Relaxed structures from a DFT study of Mo(CH3NCH2) adsorbed on Si-terminated hexagonal MoSi2(10-11)

They can include metastable forms and reference structures, such as a clean host or a free molecule. Learned potentials proposed many of the starting structures, and made any amorphous part.

A slab (C2H5Mo19NSi42), relaxed in rev-vdW-DF2 with the first 27 atoms held:
69
Lattice="10.3614 0 0 -1.1248 10.3002 0 0 0 25" pbc="T T F"
Si 4.466 0.665 6
Si 9.451 2.389 6.018
Si 7.545 4.098 6
Si 2.169 5.822 6.018
Si 0.262 7.532 6
Si 5.248 9.255 6.018
Si 1.502 1.751 6.596
Si 4.58 5.184 6.596
Si 7.659 8.617 6.596
Si 7.383 1.099 7.139
Mo 5.476 2.832 7.148
Si 0.1 4.532 7.139
Mo 8.555 6.265 7.148
Si 3.179 7.965 7.139
Mo 1.273 9.699 7.148
Mo 9.818 0.487 7.717
Mo 2.536 3.92 7.717
Mo 5.614 7.354 7.717
Si 3.408 1.566 8.296
Mo 8.417 3.292 8.287
Si 6.487 4.999 8.296
Mo 1.134 6.726 8.287
Si -0.796 8.433 8.296
Mo 4.213 10.159 8.287
Si 0.491 2.657 8.839
Si 3.57 6.09 8.839
Si 6.649 9.524 8.839
Si 1.389 0.369 9.379
Si 6.375 2.094 9.422
Si 4.473 3.8 9.385
Si 9.438 5.534 9.418
Si 7.537 7.237 9.35
Si 2.147 8.97 9.422
Si 8.784 1.479 10.089
Si 1.483 4.907 10.06
Si 4.553 8.335 10.061
Mo 2.357 2.557 10.476
Mo 5.415 5.978 10.495
Mo 8.503 9.42 10.483
Si 4.279 0.846 10.565
Si 7.324 4.229 10.569
Si 0.064 7.649 10.64
Mo 6.705 0.192 11.147
Mo 2.511 7.068 11.144
Mo 9.81 3.648 11.178
Mo 5.284 3.055 11.649
Mo 8.321 6.44 11.597
Mo 1.048 9.907 11.613
Si 3.346 4.714 11.836
Si 6.458 8.153 11.801
Si 0.283 1.246 11.882
Si 3.444 9.328 12.219
Si 7.66 2.168 12.366
Si 0.443 5.83 12.441
Si 3.232 1.713 12.808
Si 1.474 3.379 12.801
Si 4.497 7.035 12.804
Si 9.342 8.567 12.809
Si 7.636 10.275 12.886
Si 5.812 5.154 12.989
Mo 8.202 4.43 13.214
C 0.245 5.799 14.388
N 9.453 4.927 14.61
H 0.05 6.821 14.764
H 1.141 5.407 14.905
H 8.542 3.55 15.927
C 9.416 4.223 15.885
H -0.034 3.613 16.021
H 9.337 4.941 16.721

A slab (C2H5Mo19NSi42), relaxed in rev-vdW-DF2 with the first 27 atoms held:
69
Lattice="10.3614 0 0 -1.1248 10.3002 0 0 0 25" pbc="T T F"
Si 4.466 0.665 6
Si 9.451 2.389 6.018
Si 7.545 4.098 6
Si 2.169 5.822 6.018
Si 0.262 7.532 6
Si 5.248 9.255 6.018
Si 1.502 1.751 6.596
Si 4.58 5.184 6.596
Si 7.659 8.617 6.596
Si 7.383 1.099 7.139
Mo 5.476 2.832 7.148
Si 0.1 4.532 7.139
Mo 8.555 6.265 7.148
Si 3.179 7.965 7.139
Mo 1.273 9.699 7.148
Mo 9.818 0.487 7.717
Mo 2.536 3.92 7.717
Mo 5.614 7.354 7.717
Si 3.408 1.566 8.296
Mo 8.417 3.292 8.287
Si 6.487 4.999 8.296
Mo 1.134 6.726 8.287
Si -0.796 8.433 8.296
Mo 4.213 10.159 8.287
Si 0.491 2.657 8.839
Si 3.57 6.09 8.839
Si 6.649 9.524 8.839
Si 1.421 0.34 9.357
Si 6.329 2.102 9.41
Si 4.457 3.813 9.374
Si 9.445 5.547 9.395
Si 7.544 7.247 9.392
Si 2.188 8.927 9.409
Si 8.686 1.456 10.018
Si 1.494 4.904 10.081
Si 4.593 8.339 10.085
Si 4.312 0.786 10.542
Si 7.31 4.255 10.543
Mo 5.424 5.986 10.485
Mo 8.57 9.431 10.543
Mo 2.33 2.505 10.571
Si 0.099 7.656 10.576
Mo 9.71 3.683 11.097
Mo 6.753 0.169 11.189
Mo 2.519 7.027 11.196
Si 0.252 1.369 11.455
Mo 5.247 3.014 11.599
Mo 8.337 6.438 11.623
Mo 1.097 9.876 11.645
Si 3.401 4.673 11.903
Si 6.431 8.08 11.89
Si 7.636 2.482 12.235
Si 0.408 5.803 12.283
Si 3.484 9.266 12.26
Si 1.217 3.417 12.746
Si 3.452 1.627 12.839
Si 6.256 5.117 12.82
Si 8.563 0.107 12.913
Si 4.576 6.879 12.877
Si 9.223 8.27 12.94
Mo 0.526 0.241 13.493
N 1.171 2.307 14.274
C 2.628 2.129 14.545
H 3.075 3.069 14.925
H 9.726 3.01 15.118
H 2.799 1.344 15.308
C 0.41 2.853 15.419
H 0.839 3.817 15.749
H 0.442 2.149 16.266

A slab (C2H5Mo19NSi42), relaxed in rev-vdW-DF2 with the first 27 atoms held:
69
Lattice="10.3614 0 0 -1.1248 10.3002 0 0 0 25" pbc="T T F"
Si 4.466 0.665 6
Si 9.451 2.389 6.018
Si 7.545 4.098 6
Si 2.169 5.822 6.018
Si 0.262 7.532 6
Si 5.248 9.255 6.018
Si 1.502 1.751 6.596
Si 4.58 5.184 6.596
Si 7.659 8.617 6.596
Si 7.383 1.099 7.139
Mo 5.476 2.832 7.148
Si 0.1 4.532 7.139
Mo 8.555 6.265 7.148
Si 3.179 7.965 7.139
Mo 1.273 9.699 7.148
Mo 9.818 0.487 7.717
Mo 2.536 3.92 7.717
Mo 5.614 7.354 7.717
Si 3.408 1.566 8.296
Mo 8.417 3.292 8.287
Si 6.487 4.999 8.296
Mo 1.134 6.726 8.287
Si -0.796 8.433 8.296
Mo 4.213 10.159 8.287
Si 0.491 2.657 8.839
Si 3.57 6.09 8.839
Si 6.649 9.524 8.839
Si 1.388 0.377 9.39
Si 6.386 2.067 9.402
Si 4.485 3.78 9.38
Si 9.43 5.54 9.414
Si 7.538 7.241 9.374
Si 2.162 8.974 9.398
Si 1.436 4.891 10.042
Si 8.799 1.468 10.074
Si 4.571 8.338 10.059
Si 7.397 4.22 10.514
Si 0.038 7.681 10.548
Mo 8.505 9.415 10.485
Si 4.301 0.793 10.557
Mo 2.4 2.559 10.552
Mo 5.404 5.955 10.553
Mo 2.453 7.108 11.116
Mo 6.719 0.184 11.164
Mo 9.819 3.613 11.202
Si 3.355 4.812 11.559
Mo 8.342 6.458 11.609
Mo 1.054 9.858 11.612
Mo 5.314 3.007 11.665
Si 0.272 1.202 11.871
Si 6.455 8.107 11.886
Si 7.718 2.342 12.239
Si 0.377 5.903 12.24
Si 3.495 9.226 12.247
Si 6.608 4.934 12.716
Si 4.432 6.933 12.779
Si 9.352 8.57 12.815
Si 3.158 1.383 12.883
Si 1.288 3.492 12.874
Si 7.641 10.288 12.873
Mo 3.572 3.631 13.593
C 4.428 6.352 14.639
N 4.026 4.985 14.95
H 5.427 6.582 15.063
H 3.716 7.057 15.121
C 3.811 4.756 16.372
H 3.453 3.728 16.546
H 3.061 5.459 16.777
H 4.751 4.888 16.941

A slab (C2H5Mo19NSi42), relaxed in rev-vdW-DF2 with the first 27 atoms held:
69
Lattice="10.3614 0 0 -1.1248 10.3002 0 0 0 25" pbc="T T F"
Si 4.466 0.665 6
Si 9.451 2.389 6.018
Si 7.545 4.098 6
Si 2.169 5.822 6.018
Si 0.262 7.532 6
Si 5.248 9.255 6.018
Si 1.502 1.751 6.596
Si 4.58 5.184 6.596
Si 7.659 8.617 6.596
Si 7.383 1.099 7.139
Mo 5.476 2.832 7.148
Si 0.1 4.532 7.139
Mo 8.555 6.265 7.148
Si 3.179 7.965 7.139
Mo 1.273 9.699 7.148
Mo 9.818 0.487 7.717
Mo 2.536 3.92 7.717
Mo 5.614 7.354 7.717
Si 3.408 1.566 8.296
Mo 8.417 3.292 8.287
Si 6.487 4.999 8.296
Mo 1.134 6.726 8.287
Si -0.796 8.433 8.296
Mo 4.213 10.159 8.287
Si 0.491 2.657 8.839
Si 3.57 6.09 8.839
Si 6.649 9.524 8.839
Si 1.388 0.377 9.39
Si 6.386 2.067 9.403
Si 4.485 3.78 9.38
Si 9.43 5.54 9.414
Si 7.538 7.241 9.374
Si 2.162 8.974 9.398
Si 1.436 4.891 10.043
Si 8.799 1.468 10.074
Si 4.571 8.338 10.058
Si 7.397 4.219 10.515
Si 0.038 7.681 10.548
Mo 8.505 9.415 10.485
Si 4.301 0.793 10.556
Mo 2.399 2.558 10.552
Mo 5.403 5.955 10.554
Mo 2.453 7.109 11.116
Mo 6.719 0.184 11.163
Mo 9.82 3.614 11.203
Si 3.354 4.813 11.562
Mo 8.342 6.457 11.609
Mo 1.054 9.858 11.611
Mo 5.312 3.007 11.665
Si 0.273 1.202 11.871
Si 6.454 8.108 11.886
Si 7.718 2.343 12.24
Si 0.377 5.904 12.241
Si 3.494 9.228 12.246
Si 6.605 4.936 12.717
Si 4.432 6.937 12.779
Si 9.352 8.57 12.815
Si 3.164 1.379 12.883
Si 1.291 3.49 12.874
Si 7.641 10.29 12.873
Mo 3.574 3.628 13.594
C 4.419 6.359 14.64
N 3.974 5.005 14.944
H 5.424 6.56 15.064
H 3.728 7.084 15.121
C 3.649 4.801 16.35
H 3.256 3.784 16.509
H 2.884 5.525 16.686
H 4.544 4.923 16.986

A slab (C2H5Mo19NSi42), relaxed in rev-vdW-DF2 with the first 27 atoms held:
69
Lattice="10.3614 0 0 -1.1248 10.3002 0 0 0 25" pbc="T T F"
Si 4.466 0.665 6
Si 9.451 2.389 6.018
Si 7.545 4.098 6
Si 2.169 5.822 6.018
Si 0.262 7.532 6
Si 5.248 9.255 6.018
Si 1.502 1.751 6.596
Si 4.58 5.184 6.596
Si 7.659 8.617 6.596
Si 7.383 1.099 7.139
Mo 5.476 2.832 7.148
Si 0.1 4.532 7.139
Mo 8.555 6.265 7.148
Si 3.179 7.965 7.139
Mo 1.273 9.699 7.148
Mo 9.818 0.487 7.717
Mo 2.536 3.92 7.717
Mo 5.614 7.354 7.717
Si 3.408 1.566 8.296
Mo 8.417 3.292 8.287
Si 6.487 4.999 8.296
Mo 1.134 6.726 8.287
Si -0.796 8.433 8.296
Mo 4.213 10.159 8.287
Si 0.491 2.657 8.839
Si 3.57 6.09 8.839
Si 6.649 9.524 8.839
Si 1.386 0.372 9.371
Si 6.348 2.09 9.419
Si 4.466 3.807 9.393
Si 9.454 5.537 9.415
Si 7.544 7.234 9.378
Si 2.166 8.985 9.426
Si 8.764 1.466 10.071
Si 1.487 4.898 10.059
Si 4.56 8.344 10.083
Mo 2.359 2.548 10.471
Si 7.384 4.234 10.506
Mo 8.49 9.415 10.507
Si 4.284 0.804 10.607
Mo 5.406 5.988 10.56
Si 0.076 7.704 10.555
Mo 6.714 0.166 11.142
Mo 2.473 7.053 11.129
Mo 9.801 3.603 11.175
Mo 5.268 3.049 11.642
Mo 8.381 6.443 11.595
Mo 1.055 9.936 11.61
Si 0.289 1.251 11.833
Si 3.35 4.688 11.801
Si 6.548 8.089 11.92
Si 7.687 2.357 12.233
Si 0.42 5.844 12.209
Si 3.382 9.296 12.409
Si 6.6 4.973 12.703
Si 4.405 7.041 12.749
Si 3.21 1.724 12.816
Si 1.489 3.416 12.83
Si -0.876 8.543 12.783
Si 8.746 0 12.878
Mo 5.455 9.32 13.736
C 4.484 6.618 14.634
H 5.044 5.717 14.943
N 5.167 7.853 14.972
H 3.467 6.563 15.064
H 6.89 7.022 15.887
C 6.168 7.845 16.03
H 6.739 8.796 16.024
H 5.69 7.754 17.021
